Relaxed structures: In0.625Ga0.375As/InP on In0.8125Ga0.1875As(001)

Each layer is strained to the substrate's lattice, and an alloy is one quasirandom cell.

Bulk In0.625Ga0.375As, strained in its (001) plane (In0.625Ga0.375As), relaxed in r2SCAN+rVV10:
{"group": "Pm", "cell": {"a": 8.492, "b": 8.492, "c": 11.68, "beta": 90.0}, "sites": [["As", "1a", 0.2493, 0, 0.6738], ["As", "1a", 0.2634, 0, 0.1769], ["As", "1a", 0.7377, 0, 0.1823], ["As", "1a", 0.7495, 0, 0.6872], ["As", "1b", 0.2498, 0.5, 0.1872], ["As", "1b", 0.262, 0.5, 0.683], ["As", "1b", 0.7372, 0.5, 0.6963], ["As", "1b", 0.7502, 0.5, 0.1926], ["As", "2c", 0.5014, 0.2502, 0.4545], ["As", "2c", 0.5114, 0.2376, 0.9351], ["As", "2c", 0.9882, 0.2502, 0.9253], ["As", "2c", 0.9994, 0.2371, 0.4448], ["Ga", "1a", 0.503, 0, 0.5674], ["Ga", "1a", 0.5051, 0, 0.0575], ["Ga", "1a", 0.9961, 0, 0.5659], ["Ga", "1b", 0.5037, 0.5, 0.5687], ["Ga", "2c", 0.7456, 0.2459, 0.8083], ["In", "1a", 0.9963, 0, 0.0572], ["In", "1b", 0.5042, 0.5, 0.0584], ["In", "1b", 0.9956, 0.5, 0.5669], ["In", "1b", 0.9957, 0.5, 0.0578], ["In", "2c", 0.2539, 0.2456, 0.8084], ["In", "2c", 0.255, 0.2454, 0.3163], ["In", "2c", 0.7457, 0.2454, 0.3178]]}

Bulk InP, strained in its (001) plane (InP), relaxed in r2SCAN+rVV10:
{"group": "I-4m2", "cell": {"a": 4.246, "c": 5.746}, "sites": [["In", "2a", 0, 0, 0], ["P", "2d", 0, 0.5, 0.75]]}

A superlattice of the two layers (24 As, 7 Ga, 41 In and 24 P atoms), relaxed in r2SCAN:
96
Lattice="8.4924 0 0 0 8.4924 0 0 0 34.7655" pbc="T T T"
In 0.01 0 0.725
In 4.236 0 0.728
In 0.01 4.246 0.723
Ga 4.238 4.246 0.682
As 2.243 4.246 2.14
As 6.251 4.246 2.101
As 6.37 0 2.232
As 2.122 0 2.271
In 2.169 2.165 3.744
In 6.326 2.166 3.692
In 2.169 6.327 3.744
In 6.326 6.327 3.692
As 8.468 2.233 5.196
As 8.468 6.26 5.197
As 4.274 2.121 5.318
As 4.274 6.372 5.318
Ga 4.285 0 6.646
In 8.445 0 6.617
Ga 4.28 4.246 6.622
Ga 8.448 4.246 6.603
As 2.116 4.246 7.847
As 2.223 0 7.963
As 6.364 4.246 8.018
As 6.26 0 8.132
In 2.158 2.165 9.419
Ga 6.329 2.162 9.423
In 2.158 6.328 9.419
Ga 6.329 6.33 9.423
As 8.39 2.124 10.772
As 8.39 6.368 10.772
As 4.345 2.237 10.898
As 4.346 6.256 10.898
In 4.291 0 12.311
In 8.444 0 12.303
Ga 4.298 4.246 12.337
In 8.453 4.246 12.305
As 2.22 4.246 13.695
As 2.12 0 13.777
As 6.282 4.246 13.796
As 6.37 0 13.882
In 2.144 2.145 15.287
In 2.144 6.347 15.287
In 6.353 2.147 15.363
In 6.353 6.346 15.363
As 0.023 2.145 16.835
As 0.023 6.347 16.835
As 4.226 2.126 16.876
As 4.226 6.366 16.876
In 0.012 0 18.35
In 4.237 0 18.399
In 0.013 4.246 18.395
In 4.236 4.246 18.406
P 2.113 0 19.821
P 6.382 0 19.798
P 2.121 4.246 19.839
P 6.374 4.246 19.815
In 6.375 2.119 21.241
In 6.375 6.373 21.241
In 2.12 2.118 21.258
In 2.121 6.374 21.258
P 4.252 2.121 22.674
P 8.49 2.122 22.681
P 4.252 6.371 22.674
P 8.49 6.37 22.681
In -0.001 0 24.107
In 4.25 0 24.105
In -0.001 4.246 24.108
In 4.25 4.246 24.104
P 2.125 0 25.529
P 6.371 0 25.533
P 2.124 4.246 25.534
P 6.372 4.246 25.538
In 2.122 2.12 26.961
In 6.374 2.12 26.963
In 2.122 6.373 26.961
In 6.374 6.373 26.963
P 0.001 2.112 28.398
P 4.248 2.119 28.383
P 0.001 6.381 28.398
P 4.248 6.373 28.383
In 4.249 0 29.814
In 0 4.246 29.807
In 4.248 4.246 29.801
In 0 0 29.852
P 2.126 4.246 31.221
P 6.368 4.246 31.228
P 2.144 0 31.265
P 6.35 0 31.272
In 2.143 2.143 32.67
In 6.35 2.143 32.681
In 2.143 6.35 32.67
In 6.35 6.349 32.681
P 0.006 2.123 34.068
P 4.241 2.22 34.146
P 4.241 6.272 34.146
P 0.006 6.37 34.068
